Relaxed structures from a DFT study of rutile TiO2 with 2 Al for Ti and 1 O vacancy in 16 formula units; lowest arrangement found, (101) film at +2% biaxial strain

They can include metastable forms, forms that only their symmetry keeps from distorting, and reference structures, such as a clean host or a free molecule. Many lattices were held, and may come from another functional. Learned potentials proposed many of the starting structures, and made any amorphous part.

A crystal, started in the rutile structure (2 Al, 31 O and 14 Ti atoms), relaxed in PBEsol while clamped as a (101) film:
47
Lattice="4.5933 4.729 5.771 4.7586 4.7133 -5.9131 -4.502 4.6139 -5.7715" pbc="T T T"
O 1.117 8.442 -10.202
O -1.174 7.923 -8.599
Ti 2.462 6.963 -7.247
O 1.113 8.489 -7.247
O 1.536 6.107 -5.873
O 3.389 7.908 -5.892
O 3.352 12.528 -5.882
Ti 0.023 4.651 -5.752
O -1.352 7.779 -5.818
Ti 4.766 9.298 -5.824
O 5.679 8.459 -4.469
O 3.821 10.28 -4.477
O 1.016 3.729 -4.405
O -0.828 5.557 -4.394
O 3.84 5.599 -4.427
O 1.075 8.494 -4.439
Ti 2.431 6.969 -4.328
O 1.507 6.107 -2.95
O 6.189 6.213 -3.036
O -1.243 7.93 -3.043
O 3.33 7.936 -2.969
O 6.164 10.836 -3.025
O -1.343 3.212 -2.898
Ti 4.884 4.9 -2.922
Ti 4.698 9.338 -2.903
Ti 0.029 4.61 -2.827
Ti 7.266 7.31 -1.781
O 5.651 8.441 -1.557
Al 2.297 2.308 -1.46
O 0.954 3.74 -1.468
O -0.872 5.577 -1.478
O 3.866 5.656 -1.465
O 0.992 8.452 -1.481
O 3.807 10.272 -1.537
Ti 2.341 7.021 -1.403
Ti 4.391 4.435 -0.066
Ti 0.113 0.122 0.003
O 1.4 1.431 -0.03
O 1.456 6.115 -0.034
O 3.27 7.957 -0.04
O 3.784 5.627 1.338
Al 2.27 2.322 1.384
Ti 2.293 7.028 1.512
Ti 7.194 7.301 1.549
Ti 4.789 4.891 2.791
O 6.092 6.219 2.826
O 3.708 5.604 4.291

A crystal, started in the rutile structure (2 Al, 31 O and 14 Ti atoms), relaxed in r2SCAN+rVV10 while clamped as a (101) film:
47
Lattice="4.5808 4.7137 5.7865 4.7449 4.7006 -5.9283 -4.4923 4.6056 -5.7865" pbc="T T T"
O 1.111 8.42 -10.225
O -1.176 7.903 -8.613
Ti 2.456 6.949 -7.293
O 1.114 8.474 -7.262
O 1.525 6.095 -5.885
O 3.382 7.88 -5.899
Ti 4.761 9.268 -5.858
O 3.349 12.507 -5.893
Ti 0.018 4.649 -5.786
O -1.352 7.761 -5.829
O 5.663 8.437 -4.473
O 3.801 10.25 -4.479
O 1.008 3.716 -4.407
O -0.829 5.546 -4.397
O 3.825 5.582 -4.434
Ti 2.422 6.95 -4.366
O 1.076 8.479 -4.449
O 6.171 6.196 -3.054
O -1.245 7.908 -3.051
O 1.5 6.09 -2.955
O 3.316 7.913 -2.967
O 6.142 10.806 -3.029
O -1.343 3.201 -2.896
Ti 0.03 4.598 -2.854
Ti 4.872 4.884 -2.932
Ti 4.684 9.314 -2.929
Ti 7.246 7.289 -1.78
O 5.63 8.418 -1.551
Al 2.291 2.303 -1.456
O 0.952 3.73 -1.464
O -0.875 5.561 -1.473
O 3.859 5.647 -1.463
O 0.986 8.426 -1.483
O 3.79 10.248 -1.532
Ti 2.339 7.003 -1.433
Ti 4.381 4.424 -0.065
Ti 0.11 0.117 0.004
O 1.396 1.429 -0.026
O 1.452 6.096 -0.03
O 3.252 7.939 -0.032
O 3.777 5.617 1.344
Al 2.265 2.315 1.388
Ti 2.287 7.005 1.489
Ti 7.176 7.28 1.556
Ti 4.778 4.875 2.802
O 6.073 6.201 2.854
O 3.692 5.584 4.307

A crystal, started in the rutile structure (2 Al, 31 O and 14 Ti atoms), relaxed in LDA while clamped as a (101) film:
47
Lattice="4.5409 4.6778 5.7265 4.7124 4.6668 -5.8696 -4.4555 4.5759 -5.7265" pbc="T T T"
O 1.109 8.36 -10.117
O -1.154 7.858 -8.519
Ti 2.443 6.908 -7.227
O 1.108 8.408 -7.187
O 1.513 6.044 -5.829
O -1.339 7.708 -5.765
O 3.353 7.827 -5.836
Ti 4.736 9.218 -5.81
O 3.33 12.422 -5.83
Ti 0.039 4.622 -5.737
O 1.007 3.693 -4.359
O -0.823 5.504 -4.351
O 3.795 5.541 -4.391
O 1.068 8.412 -4.403
O 5.618 8.376 -4.424
O 3.774 10.181 -4.434
Ti 2.409 6.914 -4.329
O 6.123 6.151 -3.007
O -1.228 7.862 -3.019
O 6.09 10.722 -3.002
O -1.332 3.179 -2.863
Ti 4.827 4.839 -2.905
O 1.483 6.042 -2.928
O 3.292 7.855 -2.935
Ti 4.663 9.26 -2.911
Ti 0.041 4.582 -2.835
Ti 7.19 7.236 -1.763
O -0.868 5.528 -1.457
O 3.821 5.604 -1.45
O 0.978 8.365 -1.469
O 5.59 8.358 -1.53
O 3.758 10.172 -1.52
Al 2.27 2.281 -1.442
O 0.942 3.703 -1.445
Ti 2.328 6.953 -1.427
Ti 4.35 4.393 -0.065
Ti 0.097 0.103 0.007
O 1.376 1.41 -0.024
O 1.431 6.049 -0.033
O 3.229 7.875 -0.029
O 3.738 5.573 1.327
Al 2.242 2.294 1.379
Ti 2.28 6.958 1.466
Ti 7.119 7.223 1.544
Ti 4.729 4.83 2.778
O 6.022 6.154 2.807
O 3.657 5.542 4.257
